Relaxed structures from a DFT study of one Fe atom on free-standing monolayer 1T-PtSe2 with one Pt vacancy

They can include metastable forms and reference structures, such as a clean host or a free molecule. Learned potentials proposed many of the starting structures, and made any amorphous part.

A slab (FePt15Se32, net moment 2 μB), relaxed in r2SCAN+rVV10:
48
Lattice="14.737 0 0 -7.3685 12.7626 0 0 0 17" pbc="T T F"
Se 2.051 1.092 6.935
Se 12.693 1.092 6.936
Se 5.509 0.99 7.133
Se 9.236 0.989 7.133
Se 0.004 4.179 7.108
Se 3.7 4.183 7.127
Se 11.044 4.183 7.127
Se -1.847 7.38 7.146
Se 1.854 7.38 7.146
Se 0.004 10.554 7.141
Se 7.372 12.46 7.075
Se 7.372 4.189 7.155
Se 5.564 7.429 7.214
Se 9.18 7.429 7.214
Se -3.769 10.543 7.192
Se 3.776 10.543 7.193
Pt 1.836 3.097 8.435
Pt 12.908 3.097 8.435
Pt 5.528 3.116 8.473
Pt 9.217 3.116 8.473
Pt 0.004 6.304 8.452
Pt 3.688 6.31 8.48
Pt 7.372 6.309 8.523
Pt 11.057 6.31 8.48
Pt -1.866 9.499 8.472
Pt 1.874 9.499 8.472
Pt -3.704 12.69 8.482
Pt 0.004 12.68 8.461
Pt 3.711 12.69 8.482
Pt 5.534 9.471 8.622
Pt 9.211 9.471 8.622
Fe 7.372 12.533 9.475
Se 7.372 2.048 9.791
Se 3.672 2.062 9.795
Se 11.073 2.063 9.795
Se -1.822 5.197 9.766
Se 1.829 5.197 9.766
Se 5.519 5.232 9.814
Se 9.226 5.232 9.814
Se 0.004 8.425 9.797
Se -1.862 11.644 9.774
Se 1.869 11.644 9.774
Se 0.004 2.183 9.895
Se -3.584 8.37 9.868
Se 3.591 8.37 9.868
Se 7.372 8.426 9.879
Se -5.293 11.495 10.064
Se 5.301 11.494 10.064

A slab (FePt15Se32), relaxed in r2SCAN+rVV10:
48
Lattice="14.737 0 0 -7.3685 12.7626 0 0 0 17" pbc="T T F"
Se 5.507 1.027 7.123
Se 9.237 1.027 7.124
Se 1.922 1.108 7.076
Se 12.823 1.108 7.076
Se 3.686 4.2 7.121
Se 7.372 4.21 7.133
Se 11.058 4.199 7.121
Se -1.84 7.406 7.115
Se 1.847 7.406 7.116
Se 5.544 7.416 7.135
Se 9.2 7.416 7.134
Se -3.727 10.597 7.115
Se 0.004 10.609 7.098
Se 3.734 10.596 7.117
Se 0.004 4.23 7.152
Fe 7.371 10.48 7.284
Pt 3.681 6.338 8.45
Pt 11.063 6.339 8.449
Pt -1.848 9.54 8.428
Pt 1.855 9.539 8.429
Se 7.372 12.631 8.362
Pt 0.004 12.725 8.441
Pt 5.527 3.147 8.458
Pt 9.218 3.147 8.458
Pt -1.833 3.176 8.486
Pt 1.84 3.176 8.486
Pt 7.372 6.333 8.466
Pt 0.004 6.361 8.46
Pt 5.518 9.499 8.493
Pt 9.226 9.5 8.492
Pt -3.69 12.726 8.452
Pt 3.698 12.726 8.453
Se 3.687 2.086 9.794
Se 7.372 2.081 9.78
Se 11.057 2.086 9.794
Se -1.839 5.297 9.786
Se 1.846 5.296 9.786
Se 5.522 5.276 9.782
Se 9.223 5.276 9.781
Se -3.567 8.421 9.84
Se 3.572 8.42 9.842
Se 0.003 8.498 9.761
Se 7.372 8.464 9.79
Se -1.857 11.661 9.759
Se 1.865 11.661 9.759
Se 0.004 2.301 9.924
Se -5.411 11.562 9.861
Se 5.42 11.562 9.861

A slab (FePt15Se32), relaxed in r2SCAN+rVV10:
48
Lattice="14.737 0 0 -7.3685 12.7626 0 0 0 17" pbc="T T F"
Se 1.797 1.056 7.179
Se 5.516 1.089 7.176
Se 9.218 1.09 7.177
Se 12.933 1.07 7.19
Se -0.004 4.275 7.173
Se 3.667 4.273 7.181
Se 7.363 4.286 7.175
Se 11.058 4.278 7.177
Se -1.843 7.473 7.175
Se 1.84 7.474 7.173
Se 5.526 7.493 7.181
Se 9.207 7.484 7.176
Se -3.689 10.666 7.172
Se 0 10.664 7.175
Se 3.689 10.671 7.173
Se 7.377 10.718 7.177
Fe -0.003 0.027 8.501
Pt 3.664 0.029 8.498
Pt 7.366 0.03 8.499
Pt 11.069 0.031 8.502
Pt -1.836 3.204 8.502
Pt 1.825 3.194 8.5
Pt 5.52 3.219 8.501
Pt 9.209 3.22 8.501
Pt -3.686 6.411 8.5
Pt -0.001 6.406 8.498
Pt 3.682 6.411 8.5
Pt 7.366 6.415 8.501
Pt -5.537 9.618 8.498
Pt -1.845 9.602 8.498
Pt 1.844 9.603 8.498
Pt 5.539 9.627 8.5
Se -0.013 2.102 9.822
Se 3.676 2.151 9.827
Se 7.364 2.157 9.824
Se 11.052 2.156 9.828
Se -1.843 5.339 9.824
Se 1.838 5.329 9.818
Se 5.524 5.347 9.827
Se 9.207 5.349 9.825
Se -3.693 8.544 9.822
Se 0.001 8.536 9.824
Se 3.697 8.549 9.819
Se 7.369 8.547 9.827
Se -1.853 11.732 9.822
Se 1.848 11.732 9.824
Se -5.568 11.752 9.812
Se 5.566 11.765 9.823

A slab (FePt15Se32), relaxed in r2SCAN+rVV10:
48
Lattice="14.737 0 0 -7.3685 12.7626 0 0 0 17" pbc="T T F"
Se 5.572 7.332 6.496
Se 9.16 7.332 6.496
Se -1.848 7.373 6.522
Se 1.844 7.373 6.522
Se 3.657 4.092 6.615
Se 7.366 4.093 6.59
Se 11.076 4.092 6.615
Se -3.765 10.583 6.585
Se -0.002 10.564 6.568
Se 3.761 10.583 6.585
Se 5.461 0.947 6.655
Se 9.271 0.947 6.655
Se -0.002 4.172 6.677
Se 1.619 0.9 6.951
Se 13.113 0.9 6.951
Pt 3.704 6.306 7.836
Pt 11.028 6.306 7.837
Pt 7.366 6.251 7.87
Pt -0.002 6.351 7.893
Pt 5.56 9.433 7.895
Pt 9.173 9.433 7.895
Pt -1.877 9.5 7.863
Pt 1.872 9.5 7.863
Pt -0.002 12.661 7.932
Pt 5.512 3.073 7.954
Pt 9.221 3.073 7.955
Pt -3.729 12.651 8.022
Pt 3.725 12.651 8.022
Pt 1.824 3.16 8.078
Pt 12.909 3.16 8.078
Fe 7.366 12.449 8.373
Se 5.516 5.237 9.211
Se 9.217 5.237 9.212
Se -1.893 5.382 9.241
Se 1.889 5.382 9.241
Se -3.662 8.39 9.18
Se 3.658 8.39 9.18
Se 7.366 8.368 9.178
Se -0.002 8.463 9.198
Se -1.84 11.582 9.247
Se 1.836 11.582 9.247
Se 7.366 2.022 9.274
Se 3.678 2.037 9.353
Se 11.055 2.036 9.353
Se -5.457 11.386 9.35
Se 5.453 11.386 9.35
Se -0.002 2.867 9.742
Se 0 0.705 10.504

A slab (Pt15Se32), relaxed in r2SCAN+rVV10:
47
Lattice="14.737 0 0 -7.3685 12.7626 0 0 0 17" pbc="T T F"
Se 2.11 1.264 6.673
Se 5.514 1.071 7.116
Se -0.116 4.341 7.061
Se 3.645 4.309 7.116
Se -1.869 7.475 7.135
Se -3.706 10.559 7.061
Se 7.325 4.275 7.197
Se 10.963 4.296 7.181
Se 9.162 7.415 7.181
Se 1.854 7.519 7.174
Se 0.031 10.677 7.173
Se 9.289 1.087 7.262
Se 5.545 7.57 7.262
Se 3.792 10.743 7.37
Se 13.161 1.053 7.6
Se 7.453 10.938 7.598
Pt 1.738 3.151 8.262
Pt -3.809 12.761 8.262
Pt -0.02 6.43 8.448
Pt -1.849 9.598 8.448
Pt 7.343 0.031 8.499
Pt 5.454 3.194 8.459
Pt 12.805 3.333 8.5
Pt 3.658 6.412 8.5
Pt 11.027 6.412 8.5
Pt 9.249 9.491 8.5
Pt 1.863 9.63 8.54
Pt 9.166 3.226 8.551
Pt 7.337 6.394 8.551
Pt 11.126 0.064 8.737
Pt 5.579 9.673 8.737
Se -0.136 1.885 9.401
Se -5.844 11.771 9.4
Se 3.525 2.081 9.63
Se 1.771 5.254 9.737
Se -1.972 11.738 9.737
Se 7.286 2.147 9.826
Se 5.463 5.305 9.826
Se -1.846 5.409 9.818
Se -3.646 8.528 9.818
Se -0.009 8.549 9.802
Se 11.023 2.264 9.938
Se 9.186 5.349 9.864
Se 3.672 8.515 9.883
Se 7.433 8.482 9.938
Se 1.802 11.753 9.883
Se 5.206 11.56 10.327
